Relaxed surfaces of CaIrO3 (Cmcm)

Miller indices refer to the conventional cell with roughly a = 3.1 Å, b = 9.9 Å, c = 7.3 Å. A slab's termination, or an adsorbate's site, needn't be the most stable one. Unless it was free, the lattice is the bulk crystal's, which may come from another functional.

A (130) slab (16 Ca, 16 Ir and 48 O atoms), relaxed in r2SCAN:
80
Lattice="6.8203 0 0 0 14.5759 0 0 0 22.9968" pbc="T T F"
O 4.152 1.822 7.492
O 4.152 9.11 7.492
Ca 1.765 1.822 7.596
Ca 1.765 9.11 7.596
O 6.565 0.346 7.789
O 6.565 3.298 7.789
O 6.565 7.634 7.789
O 6.565 10.586 7.789
Ir 4.71 0.05 8.136
Ir 4.71 3.594 8.136
Ir 4.71 7.337 8.136
Ir 4.71 10.882 8.136
O 2.665 3.936 8.364
O 2.665 6.996 8.364
O 2.665 11.224 8.364
O 2.665 14.284 8.364
Ca 0.773 5.466 8.477
Ca 0.773 12.754 8.477
O 5.215 5.466 8.662
O 5.215 12.754 8.662
O 1.863 1.822 9.842
Ca 6.379 1.822 9.823
O 1.863 9.11 9.842
Ca 6.379 9.11 9.823
O 4.376 0.339 10.081
O 4.376 3.305 10.081
O 4.376 7.627 10.081
O 4.376 10.593 10.081
Ir 2.408 3.654 10.359
Ir 2.408 7.278 10.359
Ir 2.408 10.942 10.359
Ir 2.408 14.566 10.359
O 0.432 4 10.626
O 0.432 6.932 10.626
O 0.432 11.288 10.626
O 0.432 14.22 10.626
O 2.987 5.466 10.874
Ca 5.347 5.466 10.906
O 2.987 12.754 10.874
Ca 5.347 12.754 10.906
Ca 4.065 1.822 12.102
O 6.431 1.822 12.129
Ca 4.065 9.11 12.102
O 6.431 9.11 12.129
O 2.153 0.367 12.36
O 2.153 3.277 12.36
O 2.153 7.655 12.36
O 2.153 10.565 12.36
Ir 0.186 0.01 12.64
Ir 0.186 3.634 12.64
Ir 0.186 7.298 12.64
Ir 0.186 10.922 12.64
O 5.037 3.981 12.919
O 5.037 6.951 12.919
O 5.037 11.269 12.919
O 5.037 14.239 12.919
O 0.728 5.466 13.178
Ca 3.023 5.466 13.179
O 0.728 12.754 13.178
Ca 3.023 12.754 13.179
O 4.179 1.822 14.344
O 4.179 9.11 14.344
Ca 1.82 1.822 14.541
Ca 1.82 9.11 14.541
O 6.738 0.303 14.636
O 6.738 3.341 14.636
O 6.738 7.591 14.636
O 6.738 10.629 14.636
Ir 4.709 3.694 14.864
Ir 4.709 7.238 14.864
Ir 4.709 10.982 14.864
Ir 4.709 14.526 14.864
O 2.842 3.973 15.201
O 2.842 6.959 15.201
O 2.842 11.261 15.201
O 2.842 14.247 15.201
Ca 0.823 5.466 15.408
Ca 0.823 12.754 15.408
O 5.231 5.466 15.509
O 5.231 12.754 15.509

A (130) slab with H added as an adsorbate (16 Ca, 1 H, 16 Ir and 48 O atoms, net moment 0.3 μB), relaxed in r2SCAN with the first 40 atoms held:
81
Lattice="6.8203 0 0 0 14.5759 0 0 0 22.9968" pbc="T T F"
O 4.152 1.822 6.242
O 4.152 9.11 6.242
Ca 1.765 1.822 6.346
Ca 1.765 9.11 6.346
O 6.565 0.346 6.539
O 6.565 3.298 6.539
O 6.565 7.634 6.539
O 6.565 10.586 6.539
Ir 4.71 0.05 6.886
Ir 4.71 3.594 6.886
Ir 4.71 7.337 6.886
Ir 4.71 10.882 6.886
O 2.665 3.936 7.114
O 2.665 6.996 7.114
O 2.665 11.224 7.114
O 2.665 14.284 7.114
Ca 0.773 5.466 7.227
Ca 0.773 12.754 7.227
O 5.215 5.466 7.412
O 5.215 12.754 7.412
O 1.863 1.822 8.592
Ca 6.379 1.822 8.573
O 1.863 9.11 8.592
Ca 6.379 9.11 8.573
O 4.376 0.339 8.831
O 4.376 3.305 8.831
O 4.376 7.627 8.831
O 4.376 10.593 8.831
Ir 2.408 3.654 9.109
Ir 2.408 7.278 9.109
Ir 2.408 10.942 9.109
Ir 2.408 14.566 9.109
O 0.432 4 9.376
O 0.432 6.932 9.376
O 0.432 11.288 9.376
O 0.432 14.22 9.376
O 2.987 5.466 9.624
O 2.987 12.754 9.624
Ca 5.347 5.466 9.656
Ca 5.347 12.754 9.656
Ca 4.058 1.817 10.838
O 6.419 1.823 10.868
Ca 4.064 9.109 10.864
O 6.43 9.104 10.873
O 2.15 0.363 11.117
O 2.15 3.276 11.112
O 2.154 7.648 11.124
O 2.177 10.582 11.131
Ir 0.172 0.015 11.386
Ir 0.176 3.629 11.386
Ir 0.173 7.29 11.389
Ir 0.198 10.922 11.37
O 5.023 3.973 11.668
O 5.014 6.96 11.667
O 5.027 11.25 11.679
O 5.02 14.23 11.688
O 0.725 5.46 11.919
Ca 3.022 5.456 11.926
O 0.739 12.757 11.914
Ca 3.035 12.768 11.909
O 4.162 1.798 13.079
O 4.165 9.117 13.148
Ca 1.794 9.008 13.234
Ca 1.814 1.826 13.269
O 6.715 0.33 13.383
O 6.724 3.33 13.379
O 6.723 7.582 13.385
O 6.817 10.618 13.362
Ir 4.691 3.673 13.611
Ir 4.688 7.232 13.618
Ir 4.856 10.944 13.626
Ir 4.7 14.529 13.643
O 2.827 3.95 13.961
O 2.813 6.946 13.952
O 2.829 14.196 14.025
Ca 0.811 5.442 14.148
O 2.862 11.407 14.064
Ca 0.701 12.858 14.117
O 5.213 5.454 14.239
O 5.251 12.745 14.329
H 3.082 12.222 14.553

A (130) slab with H added as an adsorbate (16 Ca, 1 H, 16 Ir and 48 O atoms, net moment 0.3 μB), relaxed in r2SCAN with the first 40 atoms held:
81
Lattice="6.8203 0 0 0 14.5759 0 0 0 22.9968" pbc="T T F"
O 4.152 1.822 6.242
O 4.152 9.11 6.242
Ca 1.765 1.822 6.346
Ca 1.765 9.11 6.346
O 6.565 0.346 6.539
O 6.565 3.298 6.539
O 6.565 7.634 6.539
O 6.565 10.586 6.539
Ir 4.71 0.05 6.886
Ir 4.71 3.594 6.886
Ir 4.71 7.337 6.886
Ir 4.71 10.882 6.886
O 2.665 3.936 7.114
O 2.665 6.996 7.114
O 2.665 11.224 7.114
O 2.665 14.284 7.114
Ca 0.773 5.466 7.227
Ca 0.773 12.754 7.227
O 5.215 5.466 7.412
O 5.215 12.754 7.412
O 1.863 1.822 8.592
Ca 6.379 1.822 8.573
O 1.863 9.11 8.592
Ca 6.379 9.11 8.573
O 4.376 0.339 8.831
O 4.376 3.305 8.831
O 4.376 7.627 8.831
O 4.376 10.593 8.831
Ir 2.408 3.654 9.109
Ir 2.408 7.278 9.109
Ir 2.408 10.942 9.109
Ir 2.408 14.566 9.109
O 0.432 4 9.376
O 0.432 6.932 9.376
O 0.432 11.288 9.376
O 0.432 14.22 9.376
O 2.987 5.466 9.624
O 2.987 12.754 9.624
Ca 5.347 5.466 9.656
Ca 5.347 12.754 9.656
O 6.441 1.826 10.878
Ca 4.098 1.885 10.881
Ca 4.076 9.11 10.87
O 6.443 9.11 10.881
O 2.162 0.372 11.106
O 2.138 3.249 11.112
O 2.167 7.655 11.104
O 2.163 10.564 11.112
Ir 0.202 0.011 11.392
Ir 0.171 3.645 11.39
Ir 0.207 7.297 11.386
Ir 0.199 10.921 11.394
O 5.016 4.046 11.565
O 5.055 6.974 11.663
O 5.05 11.263 11.675
O 5.058 14.237 11.678
Ca 3.082 5.409 11.926
O 0.741 5.461 11.918
O 0.739 12.754 11.932
Ca 3.039 12.76 11.934
O 4.251 1.81 13.134
O 4.206 9.087 13.14
Ca 1.863 1.827 13.294
Ca 1.842 9.093 13.303
O 6.773 0.296 13.393
O 6.745 3.331 13.393
O 6.777 7.59 13.378
O 6.761 10.621 13.389
Ir 4.758 7.203 13.603
Ir 4.734 10.97 13.619
Ir 4.749 14.516 13.626
Ir 4.787 3.627 13.77
O 2.865 3.965 13.862
O 2.874 6.924 13.914
O 2.863 11.255 13.941
O 2.871 14.235 13.938
Ca 0.906 5.451 14.156
Ca 0.859 12.751 14.165
O 5.302 5.485 14.282
O 5.26 12.733 14.266
H 4.82 3.235 15.286

A (130) slab with CH3 added as an adsorbate (1 C, 16 Ca, 3 H, 16 Ir and 48 O atoms, net moment 0.8 μB), relaxed in r2SCAN with the first 40 atoms held:
84
Lattice="6.8203 0 0 0 14.5759 0 0 0 22.9968" pbc="T T F"
O 4.152 1.822 6.242
O 4.152 9.11 6.242
Ca 1.765 1.822 6.346
Ca 1.765 9.11 6.346
O 6.565 0.346 6.539
O 6.565 3.298 6.539
O 6.565 7.634 6.539
O 6.565 10.586 6.539
Ir 4.71 0.05 6.886
Ir 4.71 3.594 6.886
Ir 4.71 7.337 6.886
Ir 4.71 10.882 6.886
O 2.665 3.936 7.114
O 2.665 6.996 7.114
O 2.665 11.224 7.114
O 2.665 14.284 7.114
Ca 0.773 5.466 7.227
Ca 0.773 12.754 7.227
O 5.215 5.466 7.412
O 5.215 12.754 7.412
O 1.863 1.822 8.592
Ca 6.379 1.822 8.573
O 1.863 9.11 8.592
Ca 6.379 9.11 8.573
O 4.376 0.339 8.831
O 4.376 3.305 8.831
O 4.376 7.627 8.831
O 4.376 10.593 8.831
Ir 2.408 3.654 9.109
Ir 2.408 7.278 9.109
Ir 2.408 10.942 9.109
Ir 2.408 14.566 9.109
O 0.432 4 9.376
O 0.432 6.932 9.376
O 0.432 11.288 9.376
O 0.432 14.22 9.376
O 2.987 5.466 9.624
O 2.987 12.754 9.624
Ca 5.347 5.466 9.656
Ca 5.347 12.754 9.656
O 6.442 1.825 10.875
Ca 4.101 1.878 10.873
Ca 4.075 9.109 10.856
O 6.441 9.111 10.878
O 2.163 0.37 11.111
O 2.147 3.261 11.117
O 2.162 7.655 11.105
O 2.16 10.563 11.11
Ir 0.196 0.007 11.391
Ir 0.177 3.646 11.389
Ir 0.199 7.298 11.386
Ir 0.195 10.92 11.391
O 5.019 4.04 11.606
O 5.046 6.974 11.667
O 5.046 11.261 11.676
O 5.048 14.236 11.676
Ca 3.072 5.449 11.912
O 0.743 5.464 11.927
O 0.738 12.751 11.929
Ca 3.038 12.751 11.932
O 4.243 1.792 13.13
O 4.197 9.08 13.106
Ca 1.861 1.766 13.244
Ca 1.843 9.094 13.289
O 6.769 0.288 13.394
O 6.747 3.338 13.392
O 6.765 7.59 13.386
O 6.758 10.613 13.384
Ir 4.747 7.202 13.616
Ir 4.728 10.953 13.618
Ir 4.744 14.496 13.628
Ir 4.803 3.612 13.766
O 2.943 3.947 13.863
O 2.86 6.916 13.928
O 2.858 11.237 13.949
O 2.86 14.219 13.936
Ca 0.851 5.524 14.154
Ca 0.855 12.733 14.162
O 5.298 5.48 14.331
O 5.253 12.72 14.263
C 4.999 3.037 15.724
H 4.378 2.161 15.928
H 6.043 2.76 15.893
H 4.725 3.855 16.391
